Relaxed structures from a DFT study of interstitial C near the interface of SiO2 on the polar faces of 4H-SiC

They can include metastable forms and reference structures, such as a clean host or a free molecule. Learned potentials proposed many of the starting structures, and made any amorphous part.

A periodic cell (C92H8O63Si120, charge +2), relaxed in r2SCAN:
283
Lattice="11.0972 0 0 -0.4268 11.089 0 -0.8096 0.6209 25.9901" pbc="T T T"
C 4.062 4.617 0.491
C 4.928 1.618 0.627
C 3.171 7.606 0.606
C 10.849 0.091 0.74
C 7.96 1.021 0.713
C 1.884 2.364 0.739
C 0.97 5.283 0.707
C 6.161 6.843 0.677
C 8.277 9.005 0.681
C 2.315 10.54 0.733
C 10.012 3.031 0.767
C 7.033 3.871 0.756
C 9.182 6.047 0.798
C 0.179 8.268 0.78
C 5.303 9.796 0.76
Si 2.753 5.835 1.141
Si 3.624 2.882 1.205
Si 7.035 10.3 1.236
Si 1.456 0.641 1.347
Si 6.594 2.155 1.315
Si 5.74 5.112 1.266
Si 7.853 7.301 1.327
Si 4.88 8.063 1.3
Si 1.892 8.797 1.308
Si 9.981 9.479 1.349
Si 4.031 11.023 1.327
Si 0.603 3.56 1.356
Si 8.738 4.298 1.365
Si -0.227 6.566 1.412
Si 9.633 1.344 1.467
C 3.618 2.88 3.143
C 2.75 5.824 3.108
C 1.465 0.649 3.237
C 6.595 2.132 3.213
C 0.617 3.59 3.246
C 8.735 4.338 3.248
C 5.731 5.092 3.177
C 7.875 7.299 3.22
C 4.882 8.046 3.191
C 1.898 8.782 3.204
C 9.999 9.502 3.242
C 7.036 10.29 3.168
C 4.033 11.012 3.216
C 9.602 1.368 3.312
C -0.224 6.552 3.274
Si 6.174 0.406 3.817
Si 3.18 1.159 3.813
Si 5.31 3.369 3.806
Si 2.337 4.108 3.789
Si 7.438 5.576 3.832
Si 4.449 6.318 3.794
Si 1.494 7.05 3.822
Si 6.592 8.552 3.808
Si 3.602 9.273 3.813
Si 0.209 1.877 3.895
Si 8.302 2.614 3.858
Si 10.444 4.825 3.869
Si 9.581 7.786 3.866
Si 0.618 10.007 3.85
Si 8.726 10.732 3.872
C 6.171 0.395 5.722
C 3.182 1.15 5.728
C 5.314 3.362 5.724
C 2.338 4.109 5.718
C 7.442 5.579 5.74
C 4.455 6.316 5.714
C 1.49 7.049 5.731
C 6.59 8.548 5.724
C 3.6 9.254 5.707
C 0.2 1.881 5.784
C 8.305 2.617 5.753
C 10.442 4.831 5.762
C 9.585 7.792 5.761
C 0.622 10.013 5.761
C 8.725 10.74 5.767
Si 6.598 2.121 6.316
Si 3.605 2.878 6.326
Si 5.731 5.092 6.341
Si 7.866 7.313 6.346
Si 4.885 8.039 6.336
Si 4.027 10.966 6.284
Si 1.48 0.653 6.377
Si 9.581 1.379 6.37
Si 0.638 3.612 6.366
Si 8.729 4.347 6.356
Si 2.762 5.826 6.359
Si -0.218 6.561 6.353
Si 1.903 8.771 6.354
Si 10.011 9.517 6.38
Si 7.018 10.262 6.369
C 6.593 2.111 8.234
C -0.215 6.57 8.243
C 7.863 7.325 8.237
C 4.886 8.036 8.25
C 4.017 10.931 8.165
C 1.482 0.665 8.291
C 9.577 1.385 8.263
C 3.615 2.866 8.265
C 0.65 3.617 8.264
C 8.731 4.344 8.252
C 5.729 5.093 8.251
C 2.76 5.821 8.276
C 1.901 8.771 8.261
C 10.012 9.531 8.279
C 7.016 10.275 8.286
Si 4.874 1.557 8.619
Si 6.998 3.85 8.831
Si 9.162 6.109 8.822
Si 7.879 0.912 8.914
Si 1.916 2.396 8.924
Si 10.043 3.101 8.85
Si 4.036 4.599 8.91
Si 1.051 5.341 8.905
Si 6.169 6.819 8.88
Si 3.187 7.551 8.899
Si 0.192 8.29 8.887
Si 8.3 9.041 8.898
Si 5.313 9.748 8.873
Si 2.319 10.494 8.864
Si -0.663 11.26 8.903
C 4.823 1.261 10.487
C 10.058 3.105 10.725
C 7.007 3.89 10.705
C 9.167 6.141 10.683
C 4.032 4.673 10.844
C 1.048 5.358 10.83
C 6.176 6.834 10.79
C 3.19 7.587 10.822
C 0.186 8.305 10.789
C 8.298 9.065 10.804
C 5.33 9.75 10.809
C 2.307 10.517 10.78
C -0.654 11.287 10.807
C 7.876 0.95 10.861
C 1.934 2.435 10.866
Si 8.774 4.391 11.131
C 4.997 2.181 11.335
Si 1.478 0.692 11.433
Si 5.778 5.125 11.427
Si -0.257 6.579 11.414
Si 7.888 7.319 11.403
Si 1.873 8.786 11.429
Si 10.015 9.556 11.411
Si 9.622 1.435 11.484
Si 0.592 3.648 11.483
Si 2.736 5.898 11.481
Si 4.907 8.031 11.477
Si 7.029 10.288 11.468
Si 3.973 10.765 11.523
Si 6.876 2.308 11.654
Si 3.438 3.148 11.715
C 8.743 4.345 12.862
C 1.486 0.695 13.282
C 5.817 5.096 13.305
C -0.283 6.56 13.315
C 7.903 7.287 13.298
C 1.879 8.823 13.303
C 10.019 9.576 13.28
C 7.025 10.291 13.35
C 0.563 3.651 13.438
C 2.773 5.887 13.394
C 4.919 8.069 13.418
C 4.029 11.007 13.391
C 9.603 1.468 13.47
C 6.674 2.207 13.524
C 3.551 2.984 13.606
Si 7.647 5.463 13.834
Si 10.207 4.83 13.883
Si 1.413 7.108 13.932
Si 9.595 7.838 13.876
Si 0.614 10.065 13.914
Si 6.188 0.425 14.015
Si 3.153 1.159 14.005
Si 0.243 1.894 14.029
Si 8.416 2.914 13.994
Si 4.548 6.321 13.965
Si 6.666 8.535 13.992
Si 8.739 10.788 13.968
Si 5.363 3.457 14.066
Si 2.199 4.257 14.146
Si 3.553 9.217 14.069
C 8.755 4.466 15.197
H 1.249 7.2 15.376
O 9.533 7.963 15.502
O 6.003 0.412 15.612
O 2.976 0.988 15.623
O 4.782 6.198 15.585
O 6.984 8.571 15.616
O 0.655 10.232 15.555
O 8.727 10.527 15.591
O 0.47 1.694 15.676
O 5.539 3.682 15.676
O 1.892 4.559 15.728
O 3.318 8.957 15.669
Si 8.479 9.016 16.174
Si 1.534 0.552 16.268
H 8.745 4.524 16.282
Si 5.164 4.973 16.597
O 2.41 6.794 17.131
Si 6.214 0.741 17.181
H 10.436 1.857 17.168
Si 2.35 5.182 17.173
Si 3.076 8.276 17.155
O 7.45 1.774 17.293
O 3.834 4.6 17.422
O 6.237 5.358 17.724
O 8.739 8.96 17.734
O 4.881 1.451 17.775
O 4.549 8.184 17.789
O 1.637 0.445 17.861
O 6.091 10.399 17.881
O 10.005 1.548 17.972
O 2.103 9.161 18.085
Si 8.584 2.161 18.393
O 1.469 4.612 18.392
O 8.682 3.785 18.508
O 8.926 6.481 18.704
Si 5.571 9.072 18.666
Si 8.376 7.984 18.976
Si 1.463 10.353 18.983
O 6.764 8.072 19.088
Si 4.549 2.224 19.172
O 2.987 2.618 19.271
Si 5.874 5.058 19.325
O 5.487 3.494 19.406
Si 8.695 5.076 19.498
O 0.041 10.019 19.649
Si 1.874 3.7 19.695
O 8.126 1.449 19.771
H 4.816 5.931 19.825
O 4.806 9.571 19.978
O 0.529 2.973 20.225
O 7.233 5.229 20.182
O 2.475 10.699 20.213
O 4.951 1.178 20.325
O 9.043 8.579 20.302
O 9.817 4.862 20.627
Si 4.034 10.779 20.701
Si 10.08 9.698 20.832
O 2.437 4.638 20.914
Si 8.648 1.168 21.275
Si -0.524 3.596 21.306
O 9.239 10.994 21.305
O 9.492 2.483 21.72
O 1.044 6.699 21.748
O -0.229 9.038 22.081
O 7.337 0.924 22.21
Si 1.636 5.252 22.192
O 4.511 10.656 22.241
O 0.392 4.223 22.51
Si 0.186 7.64 22.751
Si 5.62 11.513 23.074
O 9.955 6.797 23.191
O 2.514 5.526 23.523
O 5.225 1.565 23.836
O 1.13 7.91 24.046
O 8.827 4.449 24.085
O 4.084 3.688 24.2
O 2.614 1.568 24.347
O 9.77 2.019 24.299
O 5.084 5.967 24.298
O 3.937 8.16 24.25
O 6.68 8.228 24.255
O 2.396 10.1 24.316
O 8.709 10.357 24.312
O 6.16 10.64 24.309
O -0.002 11.215 24.311
Si 9.585 5.867 24.452
Si 3.676 5.167 24.592
Si 4.064 2.194 24.729
Si 2.442 8.543 24.742
Si 5.325 7.494 24.793
Si 7.319 9.649 24.813
Si 1.498 11.299 24.875
Si 9.632 11.608 24.86
Si 8.799 3.107 25.022
O 7.451 2.121 25.309
O -0.1 5.646 25.271
O 8.546 6.751 25.342
H 0.992 2.998 25.633
H 6.258 4.484 25.651
H -0.655 8.838 25.675
H 4.461 10.426 25.657

A periodic cell (C92H8O63Si120, charge +2), relaxed in r2SCAN:
283
Lattice="11.0972 0 0 -0.4268 11.089 0 -0.8096 0.6209 25.9901" pbc="T T T"
C 4.064 4.631 0.491
C 4.929 1.632 0.632
C 3.174 7.617 0.606
C 10.851 0.105 0.746
C 7.965 1.034 0.711
C 1.886 2.378 0.745
C 0.973 5.296 0.712
C 6.166 6.855 0.675
C 8.282 9.015 0.679
C 2.318 10.554 0.74
C 10.015 3.045 0.772
C 7.039 3.888 0.752
C 9.187 6.059 0.801
C 0.181 8.279 0.779
C 5.305 9.81 0.764
Si 2.755 5.847 1.144
Si 3.626 2.898 1.206
Si 7.043 10.311 1.225
Si 1.457 0.655 1.349
Si 6.599 2.175 1.306
Si 5.742 5.125 1.265
Si 7.858 7.313 1.327
Si 4.884 8.072 1.292
Si 1.893 8.808 1.302
Si 9.985 9.491 1.349
Si 4.033 11.038 1.328
Si 0.605 3.575 1.363
Si 8.742 4.311 1.369
Si -0.223 6.578 1.415
Si 9.636 1.359 1.472
C 3.62 2.897 3.149
C 2.75 5.837 3.115
C 1.466 0.664 3.244
C 6.601 2.157 3.203
C 5.733 5.103 3.179
C 7.879 7.312 3.221
C 4.888 8.053 3.186
C 1.896 8.794 3.2
C 10.005 9.513 3.242
C 7.049 10.299 3.159
C 4.04 11.027 3.233
C 9.603 1.385 3.318
C 0.62 3.605 3.253
C 8.738 4.352 3.252
C -0.22 6.566 3.278
Si 6.207 0.432 3.78
Si 3.174 1.186 3.811
Si 5.312 3.382 3.815
Si 2.338 4.123 3.805
Si 7.44 5.588 3.836
Si 4.45 6.325 3.796
Si 1.495 7.064 3.831
Si 6.598 8.562 3.804
Si 3.601 9.266 3.783
Si 0.209 1.895 3.904
Si 8.302 2.631 3.87
Si 10.446 4.84 3.877
Si 9.584 7.798 3.87
Si 0.62 10.02 3.852
Si 8.738 10.746 3.871
C 6.228 0.423 5.685
C 5.313 3.374 5.734
C 2.342 4.12 5.734
C 7.442 5.591 5.74
C 4.455 6.325 5.715
C 1.491 7.073 5.744
C 6.593 8.559 5.723
C 3.6 9.241 5.689
C 3.192 1.162 5.751
C 0.202 1.896 5.792
C 8.292 2.63 5.767
C 10.442 4.847 5.766
C 9.586 7.805 5.764
C 0.625 10.027 5.763
C 8.739 10.752 5.765
Si 4.082 10.977 6.037
Si 4.898 8.033 6.338
Si 1.471 0.661 6.39
Si 9.574 1.396 6.379
Si 6.581 2.145 6.364
Si 3.618 2.901 6.376
Si 0.635 3.63 6.38
Si 8.728 4.361 6.366
Si 5.733 5.104 6.351
Si 2.759 5.845 6.375
Si -0.22 6.575 6.365
Si 7.871 7.319 6.354
Si 1.897 8.797 6.371
Si 10.015 9.526 6.388
Si 7.045 10.264 6.364
C 4.381 10.683 7.885
C 5.722 5.099 8.247
C -0.218 6.588 8.25
C 7.865 7.33 8.241
C 1.411 0.71 8.298
C 9.542 1.408 8.262
C 6.55 2.125 8.274
C 3.573 2.956 8.294
C 0.627 3.645 8.267
C 8.726 4.362 8.252
C 2.741 5.877 8.284
C 4.893 8.002 8.256
C 1.91 8.826 8.287
C 10.023 9.542 8.284
C 7.071 10.276 8.277
C 4.099 0.3 8.66
Si 9.162 6.114 8.842
Si 7.858 0.929 8.948
Si 10.025 3.119 8.869
Si 7.003 3.871 8.854
Si 4.013 4.673 8.939
Si 1.04 5.361 8.929
Si 6.185 6.79 8.905
Si 3.179 7.58 8.947
Si 0.184 8.292 8.919
Si 8.337 9.028 8.92
Si 10.37 11.286 8.929
Si 1.875 2.439 8.958
Si 5.505 9.59 8.965
Si 4.888 1.94 9.103
Si 2.055 10.509 9.058
C 10.038 3.106 10.731
C 6.975 3.859 10.708
C 9.153 6.128 10.691
C 4.023 4.632 10.848
C 1.04 5.357 10.84
C 6.158 6.838 10.8
C 3.18 7.586 10.848
C 0.182 8.304 10.81
C 8.289 9.054 10.812
C 5.302 9.793 10.818
C -0.69 11.29 10.821
C 7.861 0.937 10.854
C 1.895 2.425 10.861
C 2.279 10.528 10.884
C 4.875 1.705 10.959
Si 8.725 4.368 11.138
Si 5.761 5.104 11.427
Si -0.272 6.569 11.432
Si 7.875 7.306 11.421
Si 10.003 9.554 11.433
Si 1.431 0.709 11.473
Si 9.573 1.445 11.496
Si 6.621 2.192 11.525
Si 0.584 3.642 11.495
Si 2.746 5.86 11.495
Si 4.889 8.059 11.502
Si 1.871 8.786 11.485
Si 7.022 10.293 11.477
Si 4.008 11.014 11.513
Si 3.568 2.944 11.575
C 8.724 4.349 12.86
C 1.458 0.695 13.31
C 5.802 5.092 13.3
C -0.3 6.548 13.328
C 7.888 7.282 13.309
C 1.86 8.804 13.342
C 10.003 9.572 13.295
C 6.614 2.192 13.436
C 0.549 3.642 13.441
C 2.767 5.874 13.395
C 4.908 8.068 13.428
C 7.007 10.29 13.352
C 4.009 10.99 13.417
C 9.572 1.467 13.467
C 3.565 2.941 13.512
Si 7.624 5.451 13.838
Si 8.348 2.897 13.938
Si 10.18 4.81 13.892
Si 1.401 7.08 13.949
Si 9.581 7.828 13.887
Si 0.599 10.059 13.937
Si 6.158 0.437 14.007
Si 3.149 1.159 14.005
Si 0.211 1.894 14.045
Si 5.338 3.431 14.017
Si 4.541 6.31 13.964
Si 6.652 8.536 14
Si 8.717 10.79 13.971
Si 2.225 4.215 14.095
Si 3.543 9.223 14.076
C 8.709 4.429 15.189
H 1.232 7.151 15.394
O 9.522 7.962 15.512
O 6.028 0.428 15.612
O 2.952 1.023 15.627
O 5.506 3.649 15.637
O 4.786 6.181 15.584
O 6.975 8.574 15.624
O 0.648 10.233 15.574
O 8.715 10.53 15.595
O 0.432 1.687 15.694
O 1.959 4.504 15.697
O 3.317 8.949 15.681
Si 8.47 9.02 16.178
Si 1.522 0.561 16.274
H 8.69 4.474 16.275
Si 5.172 4.937 16.572
Si 2.374 5.148 17.145
O 2.423 6.764 17.121
Si 6.215 0.745 17.181
H 10.418 1.813 17.163
Si 3.072 8.255 17.155
O 7.446 1.781 17.312
O 3.856 4.581 17.433
O 6.259 5.308 17.695
O 8.739 8.97 17.739
O 4.88 1.453 17.777
O 4.54 8.176 17.804
O 1.645 0.437 17.866
O 6.081 10.399 17.883
O 10.002 1.532 17.988
O 2.088 9.13 18.09
Si 8.587 2.161 18.401
O 1.476 4.585 18.36
O 8.702 3.784 18.516
O 8.938 6.487 18.708
Si 5.57 9.066 18.665
Si 8.378 7.988 18.974
Si 1.466 10.338 18.977
O 6.766 8.066 19.079
Si 4.549 2.22 19.175
O 2.985 2.605 19.287
Si 5.878 5.048 19.298
O 5.484 3.489 19.428
Si 8.698 5.081 19.494
Si 1.872 3.696 19.678
O 0.042 10.02 19.653
O 8.124 1.46 19.785
H 4.825 5.937 19.776
O 4.825 9.562 19.992
O 0.524 2.982 20.221
O 7.231 5.233 20.166
O 2.482 10.678 20.21
O 4.953 1.17 20.327
O 9.038 8.585 20.307
O 9.809 4.871 20.64
Si 4.039 10.77 20.697
Si 10.077 9.704 20.829
O 2.429 4.649 20.895
Si 8.652 1.175 21.281
Si -0.526 3.604 21.304
O 9.24 10.999 21.314
O 9.499 2.487 21.735
O 1.048 6.71 21.747
O -0.231 9.049 22.086
O 7.343 0.93 22.224
Si 1.638 5.258 22.176
O 4.51 10.658 22.245
O 0.395 4.232 22.508
Si 0.19 7.651 22.745
Si 5.619 11.516 23.072
O 9.962 6.808 23.195
O 2.519 5.528 23.512
O 5.226 1.565 23.847
O 1.136 7.92 24.044
O 8.83 4.464 24.091
O 4.098 3.699 24.209
O 9.784 2.035 24.309
O 5.086 5.979 24.297
O 3.943 8.175 24.253
O 6.689 8.235 24.254
O 2.402 10.115 24.325
O 8.711 10.373 24.315
O 6.158 10.645 24.315
O 0.001 11.222 24.32
O 2.612 1.585 24.354
Si 9.593 5.88 24.453
Si 3.677 5.178 24.584
Si 4.066 2.204 24.73
Si 2.446 8.555 24.738
Si 5.331 7.505 24.789
Si 7.323 9.659 24.809
Si 1.501 11.313 24.878
Si 9.635 11.622 24.862
Si 8.806 3.122 25.024
O 7.458 2.133 25.31
O -0.094 5.655 25.277
O 8.556 6.766 25.347
H 0.993 3.013 25.639
H 6.266 4.508 25.647
H -0.656 8.846 25.673
H 4.458 10.446 25.661

A periodic cell (C92H8O63Si120, charge +3, net moment 1 μB), relaxed in r2SCAN:
283
Lattice="11.0972 0 0 -0.4268 11.089 0 -0.8096 0.6209 25.9901" pbc="T T T"
C 4.057 4.606 0.493
C 4.924 1.609 0.622
C 3.176 7.597 0.596
C 10.852 0.08 0.728
C 7.962 1.009 0.696
C 1.884 2.355 0.729
C 7.025 3.855 0.747
C 0.954 5.255 0.675
C 6.169 6.829 0.672
C 8.282 8.996 0.669
C 5.304 9.786 0.75
C 2.318 10.533 0.723
C 10.008 3.013 0.75
C 9.197 6.015 0.759
C 0.19 8.259 0.768
Si 2.76 5.841 1.149
Si 3.622 2.872 1.211
Si 7.029 10.293 1.236
Si 1.456 0.631 1.343
Si 6.585 2.142 1.316
Si 5.736 5.104 1.273
Si 7.848 7.314 1.334
Si 4.881 8.06 1.303
Si 1.903 8.798 1.31
Si 9.98 9.477 1.346
Si 4.03 11.016 1.327
Si 0.59 3.536 1.358
Si 8.73 4.271 1.363
Si -0.221 6.586 1.425
Si 9.63 1.328 1.464
C 3.618 2.869 3.138
C 2.746 5.814 3.099
C 1.467 0.637 3.228
C 6.596 2.118 3.206
C 0.615 3.579 3.235
C 8.734 4.325 3.236
C 5.73 5.081 3.173
C 7.881 7.284 3.211
C 4.881 8.037 3.188
C 1.904 8.772 3.199
C 10 9.489 3.229
C 7.036 10.278 3.161
C 4.035 11.002 3.21
C 9.601 1.356 3.302
C -0.223 6.54 3.264
Si 6.17 0.397 3.828
Si 3.183 1.147 3.818
Si 5.31 3.356 3.81
Si 2.338 4.096 3.789
Si 7.436 5.561 3.836
Si 4.449 6.31 3.799
Si 1.501 7.045 3.828
Si 6.59 8.543 3.812
Si 3.606 9.273 3.828
Si 0.619 9.994 3.844
Si 0.207 1.863 3.889
Si 8.297 2.599 3.862
Si 10.441 4.81 3.867
Si 9.58 7.781 3.87
Si 8.725 10.721 3.871
C 6.169 0.386 5.725
C 3.183 1.14 5.724
C 8.298 2.602 5.749
C 5.317 3.353 5.715
C 2.34 4.098 5.705
C 7.442 5.565 5.735
C 4.454 6.311 5.709
C 1.492 7.036 5.727
C 6.591 8.535 5.716
C 3.604 9.26 5.722
C 0.619 9.989 5.738
C 0.199 1.866 5.769
C 10.44 4.818 5.752
C 9.585 7.775 5.753
C 8.725 10.725 5.757
Si 1.478 0.624 6.348
Si 6.587 2.108 6.341
Si 3.615 2.868 6.33
Si 0.639 3.597 6.348
Si 5.728 5.081 6.342
Si 7.865 7.298 6.346
Si 4.884 8.035 6.345
Si 4.031 10.98 6.331
Si 9.577 1.366 6.365
Si 8.727 4.329 6.359
Si 2.765 5.811 6.359
Si -0.217 6.545 6.353
Si 1.905 8.761 6.356
Si 10.01 9.501 6.374
Si 7.016 10.25 6.37
C 1.471 0.613 8.237
C 9.573 1.368 8.25
C 6.578 2.103 8.24
C 3.617 2.857 8.237
C 0.651 3.596 8.246
C 5.724 5.087 8.246
C -0.21 6.548 8.237
C 7.865 7.309 8.228
C 4.021 10.961 8.222
C 8.732 4.327 8.25
C 2.766 5.811 8.278
C 4.887 8.036 8.252
C 1.901 8.756 8.253
C 10.01 9.506 8.265
C 7.013 10.26 8.272
Si 4.868 1.582 8.804
Si 1.914 2.331 8.803
Si 10.049 3.078 8.844
Si 6.989 3.836 8.83
Si 9.164 6.091 8.819
Si 7.866 0.899 8.903
Si 4.035 4.576 8.903
Si 1.06 5.32 8.897
Si 6.17 6.816 8.877
Si 3.19 7.546 8.899
Si 0.193 8.271 8.885
Si 8.296 9.028 8.889
Si 5.309 9.758 8.89
Si 2.322 10.475 8.868
Si -0.671 11.236 8.88
C 4.732 1.597 10.725
C 2.07 2.29 10.719
C 10.114 3.076 10.719
C 6.981 3.85 10.693
C 9.166 6.109 10.674
C 7.836 0.943 10.83
C 1.076 5.334 10.821
C 6.191 6.864 10.786
C 3.193 7.603 10.818
C 0.185 8.276 10.784
C 8.296 9.057 10.791
C 5.311 9.787 10.808
C 2.308 10.479 10.773
C -0.678 11.269 10.785
C 4.079 4.763 10.866
C 3.485 2.248 11.103
Si 8.762 4.342 11.107
Si 1.462 0.587 11.407
Si 5.849 5.158 11.418
Si -0.261 6.55 11.407
Si 7.904 7.315 11.395
Si 1.874 8.787 11.419
Si 10.01 9.531 11.399
Si 7.016 10.287 11.448
Si 9.579 1.426 11.463
Si 6.552 2.187 11.467
Si 0.676 3.616 11.481
Si 2.735 5.941 11.476
Si 4.906 8.072 11.473
Si 3.983 10.917 11.47
Si 3.741 3.579 12.198
C 8.75 4.339 12.83
C 1.493 0.704 13.259
C 5.816 5.091 13.313
C -0.282 6.54 13.312
C 7.904 7.281 13.291
C 1.874 8.814 13.294
C 10.016 9.568 13.265
C 7.016 10.293 13.334
C 9.587 1.455 13.436
C 6.591 2.2 13.422
C 0.594 3.631 13.436
C 2.782 5.866 13.405
C 4.918 8.079 13.411
C 4.015 11.016 13.382
Si 7.672 5.452 13.824
Si 8.374 2.886 13.898
C 3.592 3.04 13.918
Si 10.205 4.8 13.866
Si 1.403 7.11 13.93
Si 9.597 7.828 13.872
Si 0.608 10.057 13.904
Si 8.727 10.781 13.95
Si 6.166 0.433 13.989
Si 3.163 1.147 14.038
Si 0.228 1.878 14.01
Si 4.563 6.341 13.975
Si 6.666 8.542 13.983
Si 3.548 9.235 14.052
Si 5.459 3.467 14.197
Si 2.158 4.285 14.26
C 8.742 4.414 15.161
H 1.268 7.195 15.377
O 9.534 7.96 15.496
O 0.62 10.22 15.543
O 6.016 0.459 15.594
O 2.953 0.931 15.642
O 4.797 6.215 15.589
O 6.986 8.572 15.607
O 8.729 10.525 15.574
O 0.455 1.684 15.654
O 3.313 8.968 15.655
O 5.743 3.758 15.771
O 1.741 4.641 15.791
H 8.721 4.455 16.248
Si 8.481 9.018 16.165
Si 1.496 0.534 16.268
Si 5.183 5.024 16.64
Si 3.084 8.31 17.149
Si 6.223 0.77 17.168
H 10.435 1.911 17.171
Si 2.333 5.218 17.209
O 2.431 6.823 17.156
O 7.471 1.783 17.288
O 3.806 4.565 17.335
O 8.737 8.969 17.727
O 4.896 1.501 17.758
O 6.169 5.474 17.813
O 4.558 8.216 17.775
O 1.59 0.456 17.861
O 6.084 10.429 17.873
O 10.024 1.615 17.991
O 2.112 9.196 18.078
Si 8.582 2.188 18.397
O 8.635 3.813 18.525
O 1.495 4.665 18.462
O 8.905 6.498 18.719
Si 5.569 9.103 18.66
Si 8.367 8.006 18.976
Si 1.454 10.375 18.98
O 6.759 8.109 19.099
Si 4.554 2.252 19.162
O 2.985 2.624 19.272
O 5.462 3.541 19.419
Si 5.848 5.108 19.402
Si 8.672 5.099 19.517
Si 1.887 3.704 19.728
O 0.04 10.023 19.654
O 8.13 1.459 19.771
H 4.787 5.951 19.947
O 4.793 9.593 19.969
O 0.534 2.985 20.25
O 7.224 5.259 20.235
O 2.465 10.738 20.206
O 4.964 1.199 20.307
O 9.035 8.601 20.305
O 9.811 4.876 20.631
Si 4.027 10.807 20.683
Si 10.075 9.713 20.831
O 2.456 4.613 20.969
Si 8.648 1.181 21.273
Si -0.534 3.61 21.311
O 9.245 11.012 21.319
O 9.48 2.501 21.729
O 1.053 6.7 21.752
O -0.233 9.047 22.083
O 7.339 0.932 22.214
Si 1.63 5.25 22.211
O 4.493 10.682 22.229
O 0.367 4.243 22.531
Si 0.188 7.649 22.735
Si 5.616 11.513 23.06
O 9.951 6.799 23.173
O 2.487 5.53 23.56
O 5.237 1.556 23.856
O 1.121 7.914 24.044
O 8.817 4.438 24.077
O 4.076 3.682 24.195
O 3.945 8.154 24.244
O 2.611 1.563 24.34
O 9.77 2.004 24.29
O 5.082 5.953 24.299
O 6.7 8.197 24.262
O 2.409 10.095 24.311
O 8.711 10.341 24.305
O 6.152 10.609 24.283
O 0.001 11.198 24.303
Si 9.579 5.851 24.406
Si 3.671 5.157 24.592
Si 4.061 2.187 24.722
Si 2.446 8.537 24.726
Si 5.327 7.481 24.783
Si 7.317 9.639 24.795
Si 9.636 11.592 24.844
Si 1.502 11.29 24.862
Si 8.795 3.086 25.007
O 7.448 2.1 25.301
O -0.119 5.694 25.272
O 8.567 6.741 25.346
H 0.994 2.991 25.622
H 6.248 4.465 25.642
H 4.463 10.415 25.647
H -0.643 8.826 25.663
